Relaxed structures from a DFT study of Al on W's site at the 1/2⟨111⟩ 71° mixed dislocation in W (Im-3m)

They can include metastable forms and reference structures, such as a clean host or a free molecule. Learned potentials proposed many of the starting structures, and made any amorphous part.

The defect in the dipole's cell (AlW608), relaxed in PBEsol with the first 417 atoms held:
609
Lattice="37.532 0 -0.4553 1.2473 31.2353 0.4388 0 0 8.1959" pbc="T T T"
W 36.922 8.81 -0.157
W 33.022 10.916 -0.154
W 36.726 13.341 -0.213
W 25.342 1.913 -0.13
W 33.29 2.059 -0.055
W 29.279 4.149 -0.1
W 21.42 4.219 -0.142
W 37.208 4.397 -0.07
W 25.363 6.362 -0.116
W 33.159 6.452 -0.11
W 17.566 6.561 -0.118
W 29.231 8.595 -0.12
W 21.526 8.669 -0.101
W 25.385 10.83 -0.106
W 17.797 11.057 -0.054
W 21.614 13.177 -0.065
W 37.399 0.061 0.01
W 13.908 8.953 -0.039
W 6.756 9.249 0.12
W 10.371 11.446 0.058
W 6.653 13.708 0.131
W 2.994 11.273 0.212
W 22.564 31.059 0.244
W 3.523 6.744 0.343
W 3.838 2.419 0.469
W 7.911 0.322 0.568
W 7.907 4.784 0.565
W 15.943 0.062 0.672
W 20.04 2.066 0.737
W 11.978 2.424 0.666
W 35.546 11.012 0.735
W 27.98 1.911 0.811
W 24.043 4.155 0.781
W 31.907 4.207 0.823
W 16.131 4.413 0.751
W 27.957 6.356 0.797
W 20.171 6.474 0.792
W 35.771 6.537 0.798
W 12.288 6.76 0.789
W 24.091 8.611 0.802
W 31.803 8.641 0.783
W 16.423 8.842 0.838
W 27.934 10.818 0.79
W 20.313 10.959 0.836
W 35.968 2.169 0.872
W 12.826 11.303 0.92
W 16.62 13.393 0.892
W 16.709 17.959 0.935
W 9.076 9.259 1.008
W 9.16 13.718 0.997
W 12.926 15.843 0.955
W 9.161 18.182 1.005
W 5.337 20.39 1.029
W 12.977 20.359 0.983
W 16.852 22.491 0.982
W 9.16 22.655 1.008
W 13.052 24.835 1.013
W 5.264 24.85 1.003
W 17.036 26.93 1.043
W 9.16 27.111 1.008
W 5.193 29.272 0.968
W 13.122 29.267 1.047
W 5.451 11.428 1.072
W 1.678 13.475 1.123
W 5.385 15.907 1.051
W 1.912 8.925 1.174
W 2.36 4.516 1.311
W 6.277 6.861 1.318
W 2.561 0.18 1.399
W 6.558 2.53 1.437
W 37.383 29.07 1.386
W 10.575 0.283 1.526
W 14.682 2.297 1.61
W 10.719 4.663 1.593
W 22.698 1.971 1.667
W 30.627 1.967 1.747
W 26.66 4.128 1.707
W 18.784 4.309 1.671
W 34.549 4.293 1.742
W 22.768 6.404 1.702
W 30.556 6.389 1.712
W 14.949 6.658 1.708
W 26.66 8.584 1.707
W 18.968 8.748 1.732
W 34.368 8.715 1.682
W 30.483 10.849 1.685
W 22.843 10.88 1.731
W 11.452 9.096 1.848
W 15.3 11.17 1.795
W 19.111 13.28 1.779
W 15.421 15.735 1.838
W 7.911 11.514 1.931
W 11.654 13.638 1.864
W 7.902 15.95 1.929
W 11.69 18.141 1.892
W 15.507 20.279 1.878
W 7.886 20.421 1.924
W 4.017 22.598 1.932
W 11.729 22.629 1.912
W 15.649 24.765 1.923
W 7.863 24.883 1.917
W 3.912 27.032 1.891
W 11.777 27.084 1.933
W 7.839 29.327 1.903
W 4.376 9.074 2.019
W 4.16 13.613 1.998
W 4.102 18.114 1.963
W 15.78 29.173 1.978
W 19.877 31.177 2.043
W 0.517 11.131 2.072
W 0.861 6.637 2.158
W 35.952 31.177 2.249
W 5.245 0.282 2.342
W 1.129 2.289 2.257
W 5.096 4.655 2.27
W 9.261 2.533 2.429
W 13.256 0.18 2.469
W 17.369 2.176 2.541
W 9.531 6.867 2.54
W 36.726 13.341 2.519
W 25.342 1.913 2.602
W 29.279 4.149 2.632
W 21.42 4.219 2.59
W 13.451 4.529 2.555
W 25.363 6.362 2.616
W 33.159 6.452 2.622
W 17.566 6.561 2.614
W 29.231 8.595 2.612
W 21.526 8.669 2.631
W 36.922 8.81 2.575
W 25.385 10.83 2.626
W 33.022 10.916 2.578
W 37.399 0.061 2.742
W 33.29 2.059 2.677
W 37.208 4.397 2.662
W 13.908 8.953 2.693
W 17.797 11.057 2.678
W 21.614 13.177 2.667
W 14.137 13.515 2.74
W 17.91 15.619 2.723
W 10.371 11.446 2.79
W 10.42 15.925 2.807
W 14.206 18.062 2.78
W 6.628 18.173 2.849
W 18.023 20.182 2.768
W 10.435 20.409 2.82
W 6.588 22.644 2.835
W 14.294 22.57 2.815
W 18.254 24.677 2.832
W 2.66 24.786 2.824
W 10.456 24.877 2.831
W 6.541 27.09 2.815
W 2.529 29.18 2.769
W 10.478 29.326 2.844
W 6.756 9.249 2.852
W 2.994 11.273 2.944
W 6.653 13.708 2.863
W 2.88 15.809 2.904
W 2.798 20.323 2.869
W 14.401 27.02 2.856
W 18.451 29.062 2.905
W 22.564 31.059 2.976
W 3.523 6.744 3.075
W 3.838 2.419 3.201
W 7.911 0.322 3.3
W 7.907 4.784 3.297
W 15.943 0.062 3.404
W 11.978 2.424 3.398
W 27.98 1.911 3.543
W 20.04 2.066 3.469
W 24.043 4.155 3.513
W 16.131 4.413 3.483
W 27.957 6.356 3.529
W 20.171 6.474 3.524
W 35.771 6.537 3.53
W 12.288 6.76 3.521
W 24.091 8.611 3.534
W 31.803 8.641 3.515
W 27.934 10.818 3.522
W 35.546 11.012 3.467
W 35.968 2.169 3.604
W 31.907 4.207 3.555
W 16.423 8.842 3.57
W 20.313 10.959 3.568
W 16.62 13.393 3.624
W 9.076 9.259 3.741
W 12.826 11.303 3.652
W 9.16 13.718 3.729
W 12.926 15.843 3.687
W 16.709 17.959 3.667
W 9.161 18.182 3.737
W 12.977 20.359 3.715
W 16.852 22.491 3.714
W 9.16 22.655 3.74
W 13.052 24.835 3.745
W 5.264 24.85 3.735
W 9.16 27.111 3.74
W 5.193 29.272 3.7
W 5.451 11.428 3.804
W 5.385 15.907 3.783
W 5.337 20.39 3.761
W 17.036 26.93 3.775
W 13.122 29.267 3.779
W 1.912 8.925 3.906
W 1.678 13.475 3.855
W 2.36 4.516 4.043
W 6.277 6.861 4.05
W 2.561 0.18 4.131
W 37.383 29.07 4.118
W 6.558 2.53 4.169
W 10.576 0.283 4.258
W 14.682 2.297 4.342
W 10.719 4.663 4.325
W 22.698 1.971 4.399
W 26.66 4.128 4.439
W 18.784 4.309 4.403
W 22.768 6.404 4.434
W 30.556 6.389 4.444
W 14.949 6.658 4.44
W 26.66 8.584 4.439
W 34.368 8.715 4.414
W 30.483 10.849 4.417
W 30.627 1.967 4.479
W 34.549 4.293 4.474
W 18.968 8.748 4.464
W 22.843 10.88 4.463
W 15.3 11.17 4.526
W 19.111 13.28 4.511
W 11.452 9.096 4.58
W 11.655 13.638 4.596
W 15.421 15.735 4.57
W 11.69 18.141 4.624
W 15.507 20.279 4.61
W 11.729 22.629 4.644
W 7.863 24.883 4.649
W 3.912 27.032 4.623
W 7.839 29.327 4.635
W 7.911 11.514 4.663
W 4.16 13.613 4.73
W 7.902 15.95 4.661
W 4.102 18.114 4.695
W 7.886 20.421 4.656
W 4.017 22.598 4.664
W 15.649 24.765 4.655
W 11.777 27.084 4.665
W 15.78 29.173 4.71
W 4.376 9.074 4.751
W 0.517 11.131 4.804
W 19.877 31.177 4.775
W 0.861 6.637 4.89
W 1.129 2.289 4.989
W 5.096 4.655 5.002
W 35.952 31.177 4.981
W 5.245 0.282 5.074
W 13.256 0.18 5.201
W 9.261 2.533 5.161
W 25.342 1.913 5.334
W 17.369 2.176 5.273
W 21.42 4.219 5.322
W 13.451 4.529 5.287
W 25.363 6.362 5.348
W 17.566 6.561 5.346
W 9.53 6.866 5.272
W 29.231 8.595 5.344
W 36.922 8.81 5.307
W 33.022 10.916 5.31
W 36.726 13.341 5.251
W 33.29 2.059 5.409
W 29.279 4.149 5.364
W 37.207 4.397 5.394
W 33.159 6.452 5.354
W 21.526 8.669 5.363
W 13.908 8.953 5.425
W 25.385 10.83 5.358
W 17.797 11.057 5.41
W 21.614 13.177 5.399
W 37.399 0.061 5.474
W 10.371 11.446 5.522
W 14.137 13.515 5.472
W 17.91 15.619 5.455
W 10.42 15.925 5.539
W 14.206 18.062 5.511
W 18.023 20.182 5.5
W 14.294 22.57 5.547
W 6.541 27.09 5.547
W 2.529 29.18 5.501
W 6.756 9.249 5.584
W 6.653 13.708 5.595
W 2.88 15.809 5.636
W 6.628 18.173 5.581
W 2.798 20.323 5.601
W 10.435 20.409 5.552
W 6.588 22.644 5.567
W 18.254 24.677 5.564
W 2.66 24.786 5.556
W 10.456 24.877 5.563
W 14.401 27.02 5.588
W 18.451 29.062 5.637
W 10.478 29.326 5.576
W 2.994 11.273 5.676
W 22.564 31.059 5.708
W 3.523 6.744 5.807
W 3.838 2.419 5.933
W 7.911 0.322 6.032
W 7.907 4.784 6.029
W 15.943 0.062 6.136
W 11.978 2.424 6.13
W 20.04 2.066 6.201
W 24.043 4.155 6.245
W 16.131 4.413 6.215
W 31.803 8.641 6.246
W 35.546 11.012 6.199
W 27.98 1.911 6.275
W 35.968 2.169 6.336
W 31.907 4.207 6.287
W 27.957 6.356 6.261
W 20.171 6.474 6.256
W 35.771 6.537 6.262
W 12.288 6.76 6.253
W 24.091 8.611 6.266
W 16.423 8.842 6.302
W 27.934 10.818 6.254
W 20.313 10.959 6.3
W 12.826 11.303 6.384
W 16.62 13.393 6.356
W 12.926 15.843 6.419
W 16.709 17.959 6.399
W 12.977 20.359 6.447
W 16.852 22.491 6.446
W 5.193 29.272 6.432
W 9.076 9.26 6.472
W 5.451 11.428 6.536
W 9.16 13.718 6.46
W 5.385 15.907 6.515
W 9.161 18.182 6.469
W 5.337 20.39 6.493
W 9.16 22.655 6.472
W 13.052 24.835 6.477
W 5.264 24.85 6.467
W 17.036 26.93 6.507
W 9.16 27.111 6.472
W 13.122 29.267 6.511
W 1.912 8.925 6.638
W 1.678 13.475 6.587
W 2.36 4.516 6.775
W 6.277 6.861 6.782
W 2.561 0.18 6.863
W 6.558 2.53 6.901
W 37.383 29.07 6.85
W 10.575 0.283 6.99
W 22.698 1.971 7.132
W 14.682 2.297 7.074
W 18.784 4.309 7.135
W 10.719 4.663 7.057
W 34.368 8.715 7.146
W 30.483 10.849 7.149
W 30.627 1.967 7.211
W 26.66 4.128 7.171
W 34.549 4.293 7.206
W 22.768 6.404 7.166
W 30.556 6.389 7.176
W 14.949 6.658 7.172
W 26.66 8.584 7.171
W 18.968 8.748 7.196
W 22.843 10.88 7.195
W 19.111 13.28 7.243
W 11.452 9.096 7.312
W 15.3 11.17 7.259
W 11.654 13.638 7.328
W 15.421 15.735 7.302
W 15.507 20.279 7.342
W 7.911 11.514 7.395
W 7.902 15.95 7.393
W 4.102 18.114 7.427
W 11.69 18.141 7.356
W 7.886 20.421 7.388
W 4.017 22.598 7.396
W 11.729 22.629 7.376
W 15.649 24.765 7.387
W 7.863 24.883 7.381
W 3.912 27.032 7.355
W 11.777 27.084 7.397
W 15.78 29.173 7.442
W 7.839 29.327 7.367
W 4.376 9.074 7.483
W 0.517 11.131 7.536
W 4.16 13.613 7.462
W 19.877 31.177 7.507
W 0.861 6.637 7.622
W 1.129 2.289 7.721
W 5.096 4.655 7.734
W 35.952 31.177 7.713
W 5.245 0.282 7.806
W 13.256 0.18 7.933
W 9.261 2.532 7.893
W 17.369 2.176 8.005
W 13.451 4.529 8.019
W 9.531 6.866 8.004
W 14.137 13.515 8.204
W 17.91 15.619 8.187
W 14.206 18.062 8.244
W 18.023 20.182 8.232
W 2.529 29.18 8.234
W 10.42 15.925 8.271
W 6.628 18.173 8.313
W 2.798 20.323 8.333
W 10.435 20.409 8.284
W 6.588 22.644 8.299
W 14.294 22.57 8.279
W 18.254 24.677 8.296
W 2.66 24.786 8.288
W 10.456 24.877 8.295
W 14.401 27.02 8.32
W 6.541 27.09 8.279
W 10.478 29.326 8.308
W 2.88 15.809 8.368
W 18.451 29.062 8.369
W 29.191 13.066 -0.135
W 26.253 24.386 0.168
W 22.366 26.712 0.158
W 26.558 28.706 0.281
W 30.704 26.563 0.44
W 30.573 30.954 0.371
W 34.686 28.947 0.456
W 35.302 20.109 0.645
W 34.951 24.6 0.557
W 35.433 15.553 0.689
W 31.662 17.623 0.723
W 31.446 22.162 0.706
W 24.13 13.099 0.822
W 31.718 13.125 0.751
W 27.918 15.29 0.786
W 24.172 17.61 0.849
W 27.911 19.717 0.782
W 20.401 15.506 0.876
W 20.525 20.072 0.919
W 24.392 22.153 0.871
W 1.451 22.524 1.032
W 20.872 24.58 1.005
W 1.269 26.945 0.973
W 1.591 18.018 1.08
W 25.091 26.583 1.12
W 21.137 28.943 1.103
W 25.245 30.957 1.188
W 29.258 28.703 1.273
W 33.256 31.056 1.314
W 29.502 24.32 1.372
W 33.446 26.716 1.401
W 37.806 20.227 1.525
W 33.899 22.312 1.541
W 37.578 24.702 1.461
W 34.229 13.221 1.635
W 37.921 15.685 1.569
W 34.142 17.763 1.593
W 30.364 19.824 1.628
W 26.658 13.058 1.71
W 30.436 15.331 1.665
W 26.665 17.527 1.717
W 26.795 21.993 1.673
W 22.895 15.4 1.759
W 19.203 17.847 1.821
W 23.004 19.944 1.794
W 19.401 22.397 1.876
W 23.53 24.481 1.923
W 19.688 26.826 1.962
W 23.842 28.817 2.049
W 27.906 26.449 2.139
W 27.908 30.915 2.144
W 31.975 28.814 2.243
W 36.139 26.84 2.33
W 36.43 22.429 2.42
W 32.284 24.489 2.37
W 32.94 15.428 2.543
W 36.626 17.898 2.474
W 32.828 19.96 2.507
W 29.191 13.067 2.598
W 25.401 15.316 2.641
W 29.169 17.527 2.586
W 29.084 21.976 2.619
W 21.689 17.728 2.706
W 25.459 19.805 2.655
W 21.92 22.288 2.754
W 26.292 24.372 2.896
W 22.367 26.711 2.89
W 26.559 28.705 3.014
W 30.573 30.955 3.103
W 30.707 26.57 3.165
W 34.687 28.947 3.187
W 34.95 24.599 3.288
W 35.434 15.553 3.421
W 31.658 17.63 3.449
W 35.302 20.109 3.375
W 31.451 22.156 3.442
W 31.717 13.124 3.483
W 27.917 15.291 3.516
W 27.914 19.725 3.516
W 24.13 13.101 3.554
W 20.401 15.506 3.608
W 24.173 17.608 3.581
W 24.392 22.15 3.593
W 20.524 20.071 3.651
W 20.872 24.581 3.736
W 1.269 26.945 3.704
W 1.591 18.018 3.811
W 1.448 22.524 3.765
W 25.102 26.574 3.85
W 21.137 28.943 3.835
W 25.245 30.957 3.92
W 29.259 28.706 4.005
W 33.256 31.056 4.047
W 29.525 24.383 4.108
W 33.448 26.716 4.135
W 37.578 24.703 4.195
W 37.921 15.685 4.302
W 34.14 17.761 4.327
W 37.806 20.226 4.258
W 33.9 22.311 4.28
W 26.659 13.057 4.442
W 34.229 13.22 4.368
W 30.438 15.332 4.398
W 30.375 19.803 4.378
W 26.762 21.979 4.429
W 22.895 15.399 4.492
W 26.666 17.531 4.453
W 23.005 19.945 4.528
W 19.203 17.848 4.554
W 19.403 22.396 4.609
W 23.534 24.478 4.653
W 19.689 26.826 4.694
W 23.841 28.816 4.778
W 27.909 26.457 4.875
W 27.909 30.915 4.876
W 31.974 28.812 4.975
W 32.287 24.488 5.102
W 36.138 26.84 5.061
W 36.626 17.897 5.205
W 32.83 19.962 5.236
W 36.427 22.429 5.15
W 29.191 13.068 5.329
W 32.941 15.428 5.273
W 29.165 17.53 5.316
W 29.069 21.995 5.343
W 25.402 15.319 5.371
W 21.688 17.729 5.437
W 25.46 19.802 5.389
W 21.922 22.289 5.484
W 26.308 24.376 5.632
W 22.369 26.71 5.622
W 26.558 28.707 5.745
W 30.574 30.955 5.835
W 30.712 26.571 5.908
W 34.686 28.947 5.919
W 34.948 24.6 6.021
W 35.302 20.108 6.108
W 31.718 13.123 6.215
W 27.918 15.29 6.249
W 35.433 15.553 6.154
W 31.661 17.624 6.185
W 31.421 22.148 6.184
W 24.13 13.1 6.287
W 20.401 15.506 6.34
W 24.17 17.609 6.314
W 27.927 19.745 6.26
W 24.395 22.153 6.334
W 20.525 20.072 6.383
W 1.269 26.945 6.437
W 1.591 18.018 6.544
W 1.45 22.524 6.497
W 20.871 24.581 6.469
W 25.097 26.58 6.579
W 21.137 28.943 6.567
W 29.258 28.701 6.738
W 25.244 30.957 6.652
W 29.494 24.346 6.843
W 33.256 31.056 6.779
W 37.578 24.701 6.926
W 33.447 26.715 6.867
W 37.921 15.685 7.033
W 37.805 20.227 6.989
W 33.903 22.312 7.005
W 34.23 13.22 7.1
W 30.436 15.332 7.128
W 34.142 17.763 7.058
W 30.379 19.798 7.107
W 26.658 13.059 7.174
W 22.896 15.4 7.223
W 26.662 17.526 7.18
W 26.775 22.011 7.164
W 19.203 17.848 7.286
W 23.004 19.945 7.258
W 19.401 22.396 7.341
W 23.529 24.48 7.383
W 19.689 26.826 7.426
W 23.84 28.817 7.511
W 27.9 26.451 7.61
W 27.909 30.916 7.608
W 31.973 28.812 7.707
W 32.279 24.487 7.833
W 36.138 26.84 7.793
W 36.627 17.898 7.938
W 36.424 22.429 7.883
W 32.94 15.43 8.005
W 29.168 17.525 8.048
W 32.829 19.962 7.971
W 25.402 15.32 8.105
W 25.46 19.809 8.115
Al 29.082 21.965 8.095
W 21.688 17.729 8.17
W 21.926 22.289 8.217
